Relaxed point defects in Y5WTaO12 (P-1)

Each is one defect in a periodic cell, named by the atoms that it adds and removes. Nearby atoms may have rearranged, and its site needn't be the most stable one. Unless it was free, the lattice is the bulk crystal's, which may come from another functional.

One W vacancy (O72Ta6W5Y30), relaxed in r2SCAN:
113
Lattice="8.9117 1.0221 -7.0177 0.1954 -9.5321 -7.0958 -11.2293 -18.16 -21.3274" pbc="T T T"
O -5.33 -26.628 -32.472
O -4.968 -24.881 -29.727
O -7.576 -24.607 -29.085
O -2.154 -21.772 -28.955
O -3.265 -19.229 -28.926
Ta -5.991 -23.754 -28.416
W -1.89 -18.058 -28.352
Ta -0.485 -20.99 -28.341
O -4.282 -23.034 -27.796
O -9.784 -25.308 -27.732
O 1.19 -20.17 -27.75
O -7.022 -22.622 -27.116
Y -3.579 -20.947 -27.124
O -1.482 -19.895 -27.052
O -2.731 -17.307 -27.008
Y -10.741 -24.449 -25.946
Y -6.451 -19.109 -25.804
Y 0.385 -19.063 -25.763
O -9.874 -22.35 -25.399
O -4.3 -19.702 -25.37
O 1.268 -17.054 -25.331
Y -7.71 -22.93 -24.853
Y -3.334 -17.602 -24.875
O -6.768 -20.86 -24.311
O -1.154 -18.208 -24.289
O -2.352 -15.586 -24.295
Y -4.605 -21.433 -23.864
Y -0.219 -16.185 -23.814
O -3.938 -17.909 -22.779
O -9.626 -20.555 -22.626
Y -7.509 -19.583 -22.56
O 1.631 -15.313 -22.523
Y -3.075 -14.328 -22.54
O 0.368 -12.659 -22.511
O -5.408 -20.209 -21.916
O -6.656 -17.566 -21.891
O 0.188 -17.536 -21.849
O -1.02 -15.044 -21.829
W -3.861 -19.244 -21.31
W -4.898 -17.015 -21.317
Ta 0.611 -14.155 -21.224
O -9.016 -18.743 -20.769
O -3.37 -16.04 -20.686
O 2.326 -13.463 -20.616
Y -8.14 -16.649 -20.08
Y -1.264 -16.674 -19.988
O -5.978 -15.702 -19.992
O -0.398 -13.003 -19.963
Y 3.086 -11.363 -19.978
O -4.845 -18.333 -19.857
O 0.848 -15.677 -19.922
Y -4.126 -14.836 -18.703
O -1.99 -15.386 -18.297
O -3.25 -12.771 -18.259
O -8.758 -15.434 -18.179
O 3.613 -12.723 -18.205
O 2.323 -10.142 -18.212
Y -1.032 -13.41 -17.677
O -4.452 -16.563 -17.202
O -5.7 -13.952 -17.232
O 1.143 -13.893 -17.231
O -0.13 -11.287 -17.176
O 6.747 -11.254 -17.139
Y 2.019 -11.889 -16.734
O 2.707 -8.364 -15.581
O -1.752 -13.586 -15.51
O -2.994 -10.974 -15.5
Y -5.173 -15.306 -15.44
O 3.848 -10.961 -15.444
Y -0.883 -10.029 -15.42
Y 5.969 -9.934 -15.377
O -4.471 -13.194 -14.805
O 6.477 -7.976 -14.784
O 1.234 -10.695 -14.739
Ta -2.705 -12.578 -14.202
W 2.755 -9.682 -14.132
W 1.739 -7.446 -14.117
O -1.108 -11.596 -13.601
O -2.321 -9.13 -13.613
O 4.443 -9.174 -13.454
O 3.28 -6.482 -13.532
Y 5.495 -7.146 -12.995
O -2.513 -13.937 -12.882
Y 0.967 -12.349 -12.934
O -3.768 -11.332 -12.92
O 1.752 -8.787 -12.677
O 7.383 -5.925 -12.659
Y -1.902 -10.531 -11.629
Y 2.52 -5.256 -11.538
O 0.263 -11.121 -11.146
O -0.983 -8.51 -11.15
O 4.644 -5.822 -11.085
Y -5.605 -9.085 -10.668
Y 1.189 -9.039 -10.565
Y 5.641 -3.819 -10.625
O -3.461 -9.705 -10.223
O 2.185 -7.019 -10.085
O 7.792 -4.339 -10.02
Y 4.352 -7.583 -9.679
Y -2.494 -7.708 -9.559
Y 8.683 -2.306 -9.608
O -0.702 -6.554 -8.542
O 0.572 -9.311 -8.435
O 4.974 -4.052 -8.332
Y 1.451 -5.872 -8.208
O -3.335 -6.403 -7.673
O 2.237 -3.693 -7.672
Ta -1.581 -5.768 -7.091
Ta 3.908 -2.939 -7.064
O -0.002 -4.81 -6.491
O 5.567 -2.064 -6.455
O 2.891 -1.846 -5.735
O 3.23 -0.09 -2.983
